Relaxed structures from a DFT study of these cases:
- a Si dangling bond (backed by three C) with added O near the interface of SiO2 on the polar faces of 4H-SiC
- a Si dangling bond (backed by three C) near the interface of SiO2 on the polar faces of 4H-SiC

They can include metastable forms and reference structures, such as a clean host or a free molecule. Learned potentials proposed many of the starting structures, and made any amorphous part.

A periodic cell (C91H7O64Si120, net moment 1 μB), relaxed in r2SCAN:
282
Lattice="11.0972 0 0 -0.4268 11.089 0 -0.8096 0.6209 25.9901" pbc="T T T"
C 4.056 4.636 0.493
C 4.93 1.634 0.643
C 3.167 7.624 0.622
C 7.958 1.041 0.733
C 0.969 5.3 0.723
C 6.155 6.863 0.695
C 8.273 9.028 0.697
C 10.849 0.112 0.757
C 1.883 2.381 0.754
C 10.011 3.05 0.779
C 7.03 3.889 0.772
C 9.181 6.066 0.808
C 0.18 8.289 0.798
C 5.301 9.816 0.778
C 2.315 10.559 0.753
Si 3.623 2.899 1.227
Si 2.751 5.852 1.164
Si 6.593 2.175 1.344
Si 5.734 5.129 1.286
Si 7.851 7.321 1.346
Si 4.874 8.085 1.327
Si 1.893 8.818 1.337
Si 7.03 10.321 1.266
Si 1.457 0.66 1.374
Si 0.603 3.578 1.379
Si 8.735 4.316 1.384
Si -0.228 6.584 1.429
Si 9.98 9.5 1.371
Si 4.031 11.043 1.357
Si 9.631 1.364 1.49
C 2.748 5.842 3.122
C 6.591 2.151 3.233
C 3.617 2.898 3.159
C 5.724 5.111 3.189
C 7.872 7.319 3.23
C 4.874 8.072 3.212
C 1.902 8.805 3.228
C 7.03 10.312 3.188
C 4.031 11.036 3.238
C 1.466 0.668 3.256
C 9.6 1.388 3.326
C 0.616 3.608 3.259
C 8.733 4.355 3.258
C -0.224 6.571 3.284
C 9.997 9.522 3.255
Si 5.306 3.386 3.84
Si 2.339 4.125 3.819
Si 7.435 5.593 3.849
Si 4.446 6.34 3.82
Si 1.495 7.072 3.847
Si 6.587 8.572 3.832
Si 6.166 0.429 3.859
Si 3.182 1.178 3.855
Si 0.208 1.894 3.919
Si 8.295 2.631 3.885
Si 10.443 4.843 3.887
Si 9.579 7.804 3.883
Si 3.604 9.307 3.861
Si 0.617 10.026 3.877
Si 8.723 10.751 3.894
C 5.309 3.38 5.744
C 2.341 4.125 5.734
C 7.439 5.595 5.743
C 4.452 6.343 5.728
C 1.492 7.073 5.745
C 6.584 8.568 5.733
C 6.164 0.418 5.756
C 3.181 1.173 5.761
C 0.199 1.895 5.796
C 8.293 2.63 5.767
C 10.441 4.848 5.768
C 9.581 7.808 5.766
C 3.604 9.304 5.757
C 0.619 10.03 5.774
C 8.719 10.757 5.777
Si 1.481 0.667 6.41
Si 9.576 1.397 6.389
Si 6.583 2.139 6.38
Si 3.61 2.892 6.392
Si 0.638 3.627 6.382
Si 8.725 4.358 6.368
Si 5.727 5.11 6.362
Si 2.761 5.845 6.383
Si -0.218 6.579 6.368
Si 7.858 7.33 6.356
Si 4.879 8.067 6.372
Si 1.906 8.799 6.388
Si 10.006 9.534 6.395
Si 7.01 10.28 6.396
Si 4.03 11.025 6.396
C 8.729 4.355 8.247
C 5.725 5.111 8.25
C -0.216 6.586 8.245
C 7.851 7.339 8.23
C 1.48 0.67 8.306
C 9.575 1.398 8.265
C 6.58 2.13 8.267
C 3.611 2.886 8.296
C 0.645 3.628 8.261
C 2.759 5.844 8.284
C 4.878 8.066 8.271
C 1.906 8.798 8.279
C 10.006 9.543 8.278
C 7.009 10.286 8.289
C 4.026 11.02 8.299
Si 6.993 3.86 8.846
Si 9.149 6.118 8.804
Si 7.872 0.923 8.926
Si 4.883 1.65 8.949
Si 1.907 2.403 8.943
Si 10.044 3.112 8.86
Si 4.031 4.61 8.929
Si 1.054 5.345 8.911
Si 6.155 6.834 8.892
Si 3.179 7.568 8.93
Si 0.197 8.313 8.894
Si 8.291 9.052 8.9
Si 5.304 9.785 8.929
Si 2.324 10.514 8.941
Si -0.667 11.273 8.914
C 9.137 6.127 10.643
C 10.062 3.11 10.731
C 6.984 3.852 10.71
C 7.878 0.931 10.84
C 4.035 4.607 10.839
C 1.047 5.35 10.818
C 6.15 6.832 10.789
C 3.178 7.565 10.848
C 0.183 8.313 10.776
C 8.288 9.053 10.793
C 5.304 9.783 10.832
C 2.312 10.5 10.85
C -0.673 11.288 10.804
C 4.885 1.641 10.875
C 1.902 2.413 10.855
Si 8.762 4.376 11.092
Si -0.286 6.578 11.325
Si 1.464 0.675 11.437
Si 5.765 5.097 11.415
Si 7.864 7.309 11.378
Si 10.005 9.559 11.394
Si 7.014 10.285 11.448
Si 9.588 1.438 11.469
Si 6.606 2.165 11.483
Si 3.611 2.888 11.507
Si 0.604 3.645 11.503
Si 2.756 5.84 11.478
Si 4.889 8.063 11.479
Si 1.867 8.762 11.485
Si 4.016 10.989 11.496
C 8.523 4.294 12.798
C -0.374 6.584 13.143
C 1.468 0.671 13.295
C 5.796 5.09 13.299
C 7.871 7.297 13.266
C 9.998 9.588 13.26
C 7.01 10.289 13.335
C 9.595 1.469 13.449
C 6.62 2.173 13.432
C 3.619 2.881 13.442
C 2.774 5.833 13.398
C 4.899 8.06 13.418
C 1.822 8.704 13.434
C 4.006 10.958 13.409
C 0.588 3.66 13.471
Si 7.629 5.487 13.807
Si 9.563 7.849 13.799
Si 8.383 2.884 13.91
Si 1.289 6.885 13.943
Si 0.59 10.035 13.933
Si 8.717 10.795 13.939
Si 6.153 0.42 13.982
Si 3.165 1.128 13.974
Si 0.232 1.895 14.03
Si 5.351 3.416 14.003
Si 4.544 6.31 13.951
Si 6.641 8.539 13.969
Si 2.333 4.128 14.059
Si 3.537 9.204 14.069
Si -0.515 5.066 14.268
C 8.842 4.497 15.08
O 0.588 5.976 15.245
O 9.527 7.956 15.436
O 6.041 0.412 15.595
O 2.96 1.011 15.605
O 5.47 3.66 15.639
O 4.85 6.217 15.571
O 6.981 8.564 15.599
O 0.635 10.222 15.577
O 8.724 10.526 15.57
O 0.433 1.672 15.692
O 2.36 4.212 15.698
O 3.372 9.031 15.7
Si 8.484 9.006 16.123
H 8.822 4.556 16.172
Si 1.536 0.551 16.251
Si 5.206 4.974 16.563
O 2.426 6.784 16.861
Si 2.426 5.158 17.028
H 10.406 1.706 17.125
Si 3.08 8.252 17.105
Si 6.223 0.724 17.153
O 7.449 1.766 17.306
O 3.929 4.779 17.535
O 6.346 5.292 17.663
O 8.764 8.94 17.688
O 4.889 1.426 17.761
O 4.518 8.146 17.83
O 1.249 11.493 17.848
O 6.087 10.375 17.856
O 10.002 1.477 17.974
O 2.071 9.062 18.084
O 1.499 4.635 18.256
Si 8.602 2.139 18.38
O 8.755 3.761 18.485
Si 5.579 9.047 18.643
O 8.963 6.469 18.675
Si 8.398 7.97 18.925
O 6.786 8.048 19.039
Si 1.482 10.301 18.952
Si 4.56 2.225 19.137
O 3.006 2.653 19.213
Si 5.919 5.036 19.254
O 5.521 3.475 19.386
Si 8.73 5.062 19.458
Si 1.894 3.757 19.582
O 0.062 10.012 19.655
O 8.131 1.468 19.779
H 4.897 5.938 19.767
O 4.879 9.573 19.987
O 0.555 3.023 20.133
O 7.269 5.198 20.139
O 2.51 10.638 20.18
O 4.927 1.187 20.313
O 9.054 8.568 20.262
O 9.833 4.866 20.615
Si 4.062 10.77 20.677
O 2.438 4.702 20.815
Si 10.081 9.684 20.812
Si 8.67 1.173 21.27
Si -0.481 3.598 21.253
O 9.227 10.972 21.292
O 9.568 2.462 21.696
O 1.05 6.716 21.739
Si 1.667 5.265 22.135
O -0.247 9.031 22.082
O 7.36 0.957 22.221
O 4.534 10.673 22.227
O 0.446 4.212 22.457
Si 0.191 7.641 22.753
Si 5.631 11.535 23.069
O 9.967 6.789 23.196
O 2.552 5.521 23.47
O 5.223 1.576 23.836
O 1.14 7.914 24.044
O 8.832 4.46 24.096
O 4.102 3.702 24.22
O 9.76 2.031 24.309
O 5.085 5.99 24.308
O 3.933 8.179 24.266
O 6.676 8.249 24.277
O 2.385 10.115 24.33
O 8.712 10.373 24.331
O 6.167 10.66 24.306
O -0.001 11.241 24.328
O 2.622 1.583 24.363
Si 9.591 5.876 24.467
Si 3.678 5.182 24.59
Si 4.073 2.207 24.749
Si 5.321 7.514 24.817
Si 2.438 8.559 24.762
Si 7.317 9.672 24.834
Si 1.498 11.319 24.899
Si 9.632 11.627 24.881
Si 8.796 3.122 25.041
O 7.444 2.142 25.325
O -0.093 5.662 25.282
O 8.55 6.766 25.349
H 0.991 3.013 25.649
H 6.251 4.496 25.668
H -0.649 8.863 25.693
H 4.459 10.448 25.675

A periodic cell (C91H7O64Si120, charge -1), relaxed in r2SCAN:
282
Lattice="11.0972 0 0 -0.4268 11.089 0 -0.8096 0.6209 25.9901" pbc="T T T"
C 4.059 4.623 0.476
C 3.182 7.604 0.632
C 7.976 1.019 0.735
C 4.937 1.622 0.653
C 0.982 5.28 0.727
C 6.169 6.84 0.694
C 8.285 9.007 0.691
C 10.862 0.09 0.758
C 1.895 2.358 0.756
C 10.028 3.029 0.785
C 7.042 3.865 0.768
C 9.194 6.044 0.81
C 0.194 8.265 0.802
C 5.317 9.796 0.778
C 2.33 10.536 0.758
Si 3.632 2.884 1.226
Si 2.763 5.832 1.17
Si 6.607 2.152 1.345
Si 5.741 5.105 1.276
Si 7.864 7.298 1.345
Si 4.89 8.062 1.331
Si 1.907 8.794 1.344
Si 7.047 10.298 1.27
Si 1.47 0.636 1.378
Si 0.617 3.556 1.385
Si 8.748 4.293 1.385
Si -0.215 6.561 1.435
Si 9.993 9.476 1.372
Si 4.045 11.022 1.36
Si 9.646 1.342 1.495
C 2.76 5.814 3.126
C 6.606 2.121 3.232
C 3.629 2.873 3.159
C 5.736 5.081 3.183
C 7.886 7.291 3.23
C 4.89 8.043 3.215
C 1.915 8.776 3.233
C 7.045 10.282 3.192
C 4.046 11.007 3.24
C 1.479 0.638 3.258
C 9.614 1.358 3.33
C 0.63 3.579 3.263
C 8.746 4.326 3.258
C -0.211 6.542 3.288
C 10.01 9.492 3.256
Si 5.319 3.357 3.84
Si 2.351 4.097 3.825
Si 4.459 6.31 3.823
Si 6.603 8.54 3.84
Si 6.182 0.398 3.863
Si 3.195 1.149 3.857
Si 0.222 1.864 3.925
Si 8.31 2.602 3.891
Si 10.455 4.813 3.894
Si 7.447 5.564 3.85
Si 1.507 7.042 3.855
Si 9.592 7.774 3.89
Si 3.617 9.276 3.868
Si 0.629 9.995 3.883
Si 8.738 10.72 3.901
C 5.323 3.345 5.741
C 2.354 4.09 5.736
C 7.452 5.561 5.743
C 4.464 6.307 5.728
C 6.6 8.529 5.74
C 6.179 0.38 5.756
C 3.194 1.136 5.76
C 0.213 1.86 5.799
C 8.309 2.596 5.771
C 10.454 4.814 5.772
C 1.503 7.038 5.751
C 9.595 7.772 5.772
C 3.617 9.267 5.762
C 0.631 9.992 5.778
C 8.735 10.718 5.782
Si 1.494 0.629 6.415
Si 9.59 1.358 6.395
Si 6.597 2.102 6.382
Si 3.623 2.855 6.392
Si 0.651 3.592 6.39
Si 8.738 4.326 6.379
Si 5.741 5.075 6.365
Si 2.773 5.808 6.391
Si -0.207 6.543 6.383
Si 7.875 7.291 6.372
Si 4.894 8.029 6.381
Si 1.917 8.761 6.401
Si 10.021 9.494 6.412
Si 7.026 10.241 6.405
Si 4.045 10.988 6.4
C 5.739 5.072 8.245
C 7.873 7.293 8.247
C 1.492 0.623 8.305
C 9.588 1.35 8.265
C 6.593 2.087 8.261
C 3.624 2.842 8.286
C 0.655 3.587 8.264
C 8.742 4.32 8.253
C 2.769 5.802 8.286
C -0.203 6.544 8.257
C 4.895 8.023 8.274
C 1.915 8.754 8.291
C 10.022 9.493 8.295
C 7.025 10.24 8.294
C 4.04 10.976 8.296
Si 7.004 3.818 8.848
Si 9.174 6.075 8.848
Si 7.883 0.878 8.93
Si 4.895 1.607 8.947
Si 1.92 2.356 8.937
Si 10.049 3.067 8.862
Si 4.045 4.565 8.924
Si 1.061 5.306 8.926
Si 6.174 6.791 8.903
Si 3.195 7.526 8.939
Si 0.21 8.259 8.929
Si 8.306 9.006 8.924
Si 5.319 9.743 8.936
Si 2.34 10.47 8.948
Si -0.654 11.224 8.927
C 10.059 3.052 10.717
C 6.997 3.805 10.696
C 9.174 6.079 10.697
C 7.886 0.881 10.837
C 1.917 2.355 10.835
C 4.051 4.556 10.819
C 1.058 5.298 10.828
C 6.175 6.788 10.796
C 3.199 7.519 10.842
C 0.202 8.248 10.821
C 8.304 9.004 10.819
C 5.32 9.741 10.834
C 2.333 10.454 10.848
C -0.66 11.228 10.815
C 4.896 1.595 10.863
Si 8.743 4.311 11.126
Si 1.481 0.621 11.439
Si 5.78 5.046 11.403
Si -0.244 6.517 11.442
Si 7.89 7.256 11.419
Si 10.023 9.498 11.432
Si 9.595 1.385 11.469
Si 6.612 2.123 11.473
Si 3.62 2.841 11.498
Si 0.613 3.575 11.471
Si 2.775 5.786 11.468
Si 4.909 8.02 11.482
Si 1.896 8.719 11.505
Si 7.025 10.24 11.465
Si 4.034 10.949 11.506
C 8.751 4.295 12.847
C 1.482 0.612 13.29
C 5.826 5.036 13.275
C 2.806 5.772 13.34
C -0.275 6.486 13.347
C 7.908 7.229 13.316
C 10.023 9.513 13.299
C 9.589 1.411 13.434
C 6.622 2.143 13.408
C 3.611 2.836 13.417
C 0.579 3.574 13.403
C 4.924 8.02 13.406
C 1.865 8.671 13.422
C 7.022 10.245 13.353
C 4.029 10.927 13.423
Si 7.642 5.39 13.824
Si 8.362 2.837 13.903
Si 10.212 4.745 13.884
Si 4.554 6.26 13.903
Si 9.605 7.77 13.894
Si 8.735 10.742 13.947
Si 6.17 0.398 14.003
Si 3.171 1.093 13.977
Si 0.232 1.833 13.998
Si 5.336 3.38 13.989
Si 2.302 4.084 14.033
Si 6.663 8.488 13.992
Si 0.624 9.981 13.956
Si 1.436 6.867 14.06
Si 3.563 9.167 14.078
C 8.727 4.356 15.17
O 4.783 6.21 15.52
O 9.528 7.935 15.521
O 6.061 0.47 15.624
O 2.954 0.993 15.607
O 5.423 3.647 15.614
O 2.248 4.168 15.637
O 1.308 6.396 15.605
O 6.988 8.559 15.623
O 0.654 10.209 15.595
O 8.735 10.515 15.579
O 0.409 1.649 15.655
O 3.368 8.993 15.693
Si 8.483 9.009 16.16
Si 1.518 0.564 16.251
H 8.702 4.401 16.255
Si 5.061 4.958 16.531
Si 2.23 5.434 16.815
H 10.374 1.818 17.096
Si 6.22 0.879 17.172
Si 3.197 8.393 17.215
O 7.398 1.975 17.311
O 3.735 4.777 17.385
O 2.654 6.932 17.444
O 6.214 5.34 17.612
O 8.748 9.009 17.73
O 4.853 1.524 17.772
O 4.711 8.439 17.765
O 1.584 0.519 17.859
O 9.953 1.588 17.936
O 6.227 10.613 17.957
O 1.33 4.779 18.07
O 2.253 9.346 18.131
Si 8.574 2.257 18.386
O 8.716 3.867 18.56
O 8.878 6.56 18.719
Si 5.657 9.294 18.709
Si 8.394 8.078 18.997
Si 1.491 10.467 18.989
Si 4.426 2.375 19.099
O 2.86 2.761 19.105
Si 5.782 5.182 19.199
O 6.809 8.28 19.221
O 5.345 3.644 19.386
Si 1.776 3.937 19.381
Si 8.615 5.169 19.515
H 4.783 6.138 19.66
O 0.087 10.078 19.684
O 8.138 1.538 19.779
O 0.433 3.232 19.999
O 4.826 9.807 19.981
O 7.122 5.322 20.114
O 4.816 1.403 20.336
O 9.131 8.611 20.318
O 2.439 10.844 20.271
O 2.369 4.835 20.655
O 9.67 4.983 20.723
Si 4.005 10.977 20.701
Si -0.973 9.756 20.852
Si -0.528 3.721 21.208
Si 8.693 1.246 21.263
O 9.247 11.041 21.308
O 9.592 2.53 21.69
O 1.047 6.806 21.718
Si 1.678 5.339 22.031
O -0.228 9.109 22.147
O 7.388 1.028 22.234
O 4.51 10.837 22.238
O 0.458 4.294 22.388
Si 0.194 7.687 22.765
Si 5.665 11.602 23.082
O 9.98 6.818 23.213
O 2.598 5.551 23.366
O 5.305 1.631 23.92
O 8.864 4.449 24.101
O 1.145 7.899 24.07
O 4.037 3.689 24.207
O 9.8 2.021 24.308
O 5.1 5.964 24.303
O 3.944 8.149 24.272
O 6.687 8.232 24.278
O 2.408 10.087 24.338
O 8.726 10.361 24.332
O 6.183 10.643 24.267
O 0.02 11.218 24.339
O 2.657 1.541 24.362
Si 3.662 5.187 24.542
Si 9.615 5.873 24.464
Si 4.082 2.207 24.765
Si 5.336 7.488 24.815
Si 2.452 8.535 24.773
Si 7.325 9.662 24.823
Si 1.52 11.29 24.904
Si 9.65 11.611 24.881
Si 8.833 3.107 25.043
O 7.496 2.104 25.331
O -0.073 5.644 25.285
O 8.566 6.747 25.354
H 1 2.989 25.651
H 6.265 4.468 25.663
H -0.633 8.837 25.697
H 4.479 10.427 25.674

A periodic cell (C91H7O64Si120, net moment 1 μB), relaxed in r2SCAN:
282
Lattice="11.0972 0 0 -0.4268 11.089 0 -0.8096 0.6209 25.9901" pbc="T T T"
C 4.059 4.64 0.496
C 4.93 1.64 0.638
C 3.168 7.631 0.616
C 7.959 1.047 0.726
C 0.97 5.307 0.718
C 6.156 6.869 0.69
C 8.274 9.033 0.691
C 2.316 10.566 0.749
C 10.849 0.117 0.754
C 1.884 2.388 0.75
C 10.012 3.057 0.776
C 7.031 3.896 0.767
C 9.182 6.073 0.805
C 0.181 8.295 0.793
C 5.301 9.822 0.774
Si 3.624 2.904 1.224
Si 2.752 5.859 1.16
Si 6.594 2.181 1.337
Si 5.736 5.136 1.283
Si 7.852 7.327 1.341
Si 4.875 8.091 1.321
Si 1.894 8.824 1.332
Si 7.032 10.327 1.26
Si 1.457 0.667 1.369
Si 0.604 3.585 1.373
Si 8.736 4.323 1.38
Si -0.227 6.591 1.425
Si 9.981 9.505 1.366
Si 4.032 11.049 1.352
Si 9.632 1.371 1.484
C 2.751 5.85 3.117
C 6.595 2.157 3.226
C 3.62 2.905 3.154
C 5.729 5.118 3.186
C 7.875 7.326 3.225
C 4.878 8.078 3.208
C 1.905 8.812 3.223
C 10 9.527 3.249
C 7.034 10.318 3.183
C 4.035 11.042 3.233
C 1.468 0.675 3.251
C 9.602 1.394 3.321
C 0.619 3.616 3.253
C 8.736 4.363 3.254
C -0.221 6.578 3.28
Si 3.185 1.185 3.848
Si 5.31 3.393 3.833
Si 2.341 4.132 3.812
Si 7.438 5.601 3.845
Si 4.449 6.348 3.814
Si 1.497 7.079 3.842
Si 6.592 8.578 3.827
Si 6.171 0.435 3.852
Si 0.211 1.902 3.911
Si 8.299 2.639 3.881
Si 10.446 4.851 3.882
Si 9.582 7.811 3.879
Si 3.607 9.313 3.856
Si 0.619 10.033 3.871
Si 8.726 10.757 3.889
C 6.172 0.425 5.747
C 5.315 3.388 5.736
C 2.345 4.133 5.726
C 7.444 5.603 5.739
C 4.456 6.351 5.721
C 1.495 7.081 5.74
C 6.592 8.573 5.729
C 3.186 1.18 5.753
C 0.203 1.905 5.788
C 8.299 2.639 5.763
C 10.445 4.857 5.763
C 9.587 7.815 5.763
C 3.609 9.311 5.753
C 0.623 10.037 5.768
C 8.726 10.762 5.772
Si 1.484 0.676 6.397
Si 9.581 1.403 6.381
Si 6.588 2.146 6.372
Si 3.615 2.901 6.38
Si 0.642 3.637 6.375
Si 8.73 4.369 6.367
Si 5.732 5.119 6.355
Si 2.765 5.852 6.375
Si -0.214 6.586 6.366
Si 7.867 7.335 6.358
Si 4.887 8.075 6.365
Si 1.909 8.806 6.383
Si 10.013 9.539 6.394
Si 7.017 10.285 6.39
Si 4.039 11.034 6.384
C 8.735 4.369 8.246
C 5.731 5.122 8.24
C -0.209 6.592 8.244
C 7.867 7.343 8.236
C 1.483 0.68 8.29
C 9.581 1.401 8.255
C 6.585 2.138 8.256
C 3.617 2.897 8.28
C 0.648 3.638 8.255
C 2.763 5.852 8.276
C 4.89 8.074 8.262
C 1.91 8.807 8.277
C 10.015 9.545 8.28
C 7.018 10.29 8.284
C 4.038 11.031 8.285
Si 10.042 3.117 8.85
Si 6.997 3.869 8.837
Si 9.167 6.125 8.829
Si 7.879 0.928 8.914
Si 4.887 1.664 8.936
Si 1.914 2.412 8.922
Si 4.038 4.62 8.915
Si 1.056 5.357 8.908
Si 6.169 6.842 8.888
Si 3.193 7.576 8.913
Si 0.201 8.311 8.901
Si 8.301 9.057 8.904
Si 5.313 9.794 8.921
Si 2.335 10.532 8.913
Si -0.661 11.276 8.909
C 10.055 3.106 10.711
C 6.99 3.862 10.688
C 9.168 6.132 10.68
C 7.884 0.934 10.824
C 1.913 2.422 10.828
C 4.043 4.624 10.825
C 1.056 5.354 10.819
C 6.172 6.843 10.786
C 3.197 7.579 10.823
C 0.198 8.305 10.797
C 8.303 9.057 10.801
C 5.314 9.796 10.827
C 2.332 10.537 10.81
C -0.663 11.285 10.803
C 4.885 1.665 10.865
Si 8.737 4.366 11.109
Si 1.475 0.691 11.417
Si 5.778 5.107 11.395
Si -0.251 6.569 11.406
Si 7.888 7.312 11.397
Si 1.9 8.806 11.412
Si 10.019 9.555 11.41
Si 7.026 10.292 11.445
Si 9.591 1.437 11.458
Si 6.612 2.176 11.451
Si 3.606 2.915 11.501
Si 0.608 3.632 11.457
Si 2.768 5.855 11.454
Si 4.909 8.072 11.469
Si 4.03 11.014 11.483
C 8.745 4.352 12.833
C 1.483 0.699 13.272
C 5.822 5.096 13.276
C -0.269 6.542 13.319
C 7.912 7.284 13.293
C 1.902 8.844 13.307
C 10.027 9.569 13.282
C 7.027 10.293 13.332
C 9.59 1.465 13.439
C 6.629 2.19 13.38
C 0.569 3.639 13.406
C 2.786 5.877 13.367
C 4.928 8.064 13.41
C 4.03 11.005 13.398
C 3.59 2.941 13.465
Si 7.644 5.452 13.81
Si 8.361 2.892 13.89
Si 10.201 4.801 13.863
Si 4.562 6.309 13.939
Si 1.432 7.081 13.892
Si 9.606 7.828 13.877
Si 0.62 10.073 13.911
Si 8.734 10.79 13.944
Si 6.178 0.445 13.969
Si 3.17 1.168 13.97
Si 0.231 1.894 14.002
Si 5.36 3.424 13.963
Si 2.244 4.208 14.049
Si 6.668 8.54 13.972
Si 3.594 9.248 14.056
C 8.727 4.418 15.159
O 1.319 7.611 15.416
O 9.5 7.953 15.5
O 0.664 10.277 15.545
O 6.056 0.456 15.581
O 2.965 1.069 15.602
O 5.546 3.62 15.591
O 4.769 6.142 15.569
O 6.968 8.587 15.607
O 8.727 10.536 15.575
O 0.44 1.714 15.665
O 1.963 4.513 15.656
O 3.45 9.037 15.678
Si 8.466 9.027 16.149
Si 1.539 0.596 16.239
H 8.708 4.458 16.245
Si 5.173 4.886 16.531
H 10.393 1.789 17.101
Si 2.398 5.084 17.123
Si 3.019 8.233 17.061
Si 6.204 0.747 17.15
O 2.512 6.682 17.211
O 7.433 1.782 17.32
O 3.867 4.46 17.384
O 4.87 1.462 17.749
O 6.243 5.274 17.67
O 8.736 8.982 17.715
O 1.655 0.448 17.838
O 4.467 8.194 17.807
O 6.049 10.399 17.86
O 10.003 1.545 17.952
O 2.01 9.097 17.998
O 1.485 4.513 18.33
Si 8.589 2.161 18.384
O 8.7 3.784 18.512
Si 5.541 9.053 18.623
O 8.937 6.492 18.703
Si 8.364 7.995 18.937
Si 1.46 10.313 18.913
O 6.75 8.046 19.007
Si 4.548 2.203 19.159
O 2.984 2.572 19.324
Si 5.864 5.031 19.269
O 5.478 3.473 19.437
Si 8.687 5.085 19.482
O 0.044 10.027 19.633
Si 1.865 3.669 19.675
H 4.803 5.919 19.736
O 8.146 1.459 19.774
O 4.881 9.537 20.006
O 7.214 5.236 20.141
O 2.51 10.623 20.134
O 0.507 2.972 20.224
O 4.968 1.138 20.291
O 9.012 8.605 20.275
O 9.791 4.869 20.637
Si 4.053 10.739 20.666
Si 10.073 9.703 20.802
O 2.411 4.641 20.884
Si 8.649 1.17 21.276
Si -0.54 3.603 21.304
O 9.246 11 21.308
O 9.486 2.487 21.739
O 1.045 6.704 21.748
O -0.24 9.034 22.056
O 7.329 0.922 22.202
Si 1.633 5.251 22.176
O 4.49 10.661 22.229
O 0.385 4.23 22.504
Si 0.188 7.65 22.744
Si 5.602 11.516 23.059
O 9.96 6.809 23.196
O 2.519 5.514 23.508
O 5.211 1.57 23.827
O 1.137 7.933 24.035
O 8.829 4.471 24.094
O 4.109 3.707 24.217
O 9.77 2.044 24.314
O 5.075 5.997 24.302
O 3.933 8.189 24.26
O 6.677 8.25 24.271
O 2.388 10.127 24.329
O 8.701 10.388 24.324
O 6.149 10.653 24.301
O -0.004 11.24 24.326
O 2.612 1.596 24.362
Si 9.589 5.888 24.463
Si 3.674 5.183 24.599
Si 4.069 2.211 24.743
Si 5.318 7.52 24.811
Si 2.438 8.57 24.755
Si 7.311 9.677 24.826
Si 1.496 11.327 24.896
Si 9.63 11.634 24.879
Si 8.797 3.131 25.038
O 7.446 2.147 25.317
O -0.094 5.673 25.277
O 8.55 6.775 25.347
H 0.993 3.02 25.645
H 6.253 4.504 25.663
H -0.647 8.869 25.687
H 4.46 10.455 25.672
